Relaxed surfaces of Cu3VS4 (I-42m)

Miller indices refer to the conventional cell with roughly a = 5.2 Å, c = 10.5 Å. A slab's termination, or an adsorbate's site, needn't be the most stable one. Unless it was free, the lattice is the bulk crystal's, which may come from another functional.

A (001) slab (6 Cu, 8 S and 2 V atoms), relaxed in RPBE with the first 11 atoms held:
16
Lattice="5.3426 0 0 0 5.3426 0 0 0 25.1098" pbc="T T F"
S 3.859 1.384 7.313
S 1.484 3.959 7.313
Cu 0 2.671 8.406
Cu 0 0 8.528
V 2.671 2.671 8.611
S 1.429 1.334 9.938
S 3.914 4.008 9.938
Cu 0 2.671 11.163
Cu 2.671 0 11.446
S 4.1 1.337 12.672
S 1.243 4.006 12.672
V 0 0 13.998
Cu 2.671 2.67 14.079
Cu 2.671 5.341 14.207
S 1.189 1.286 15.298
S 4.156 4.051 15.295
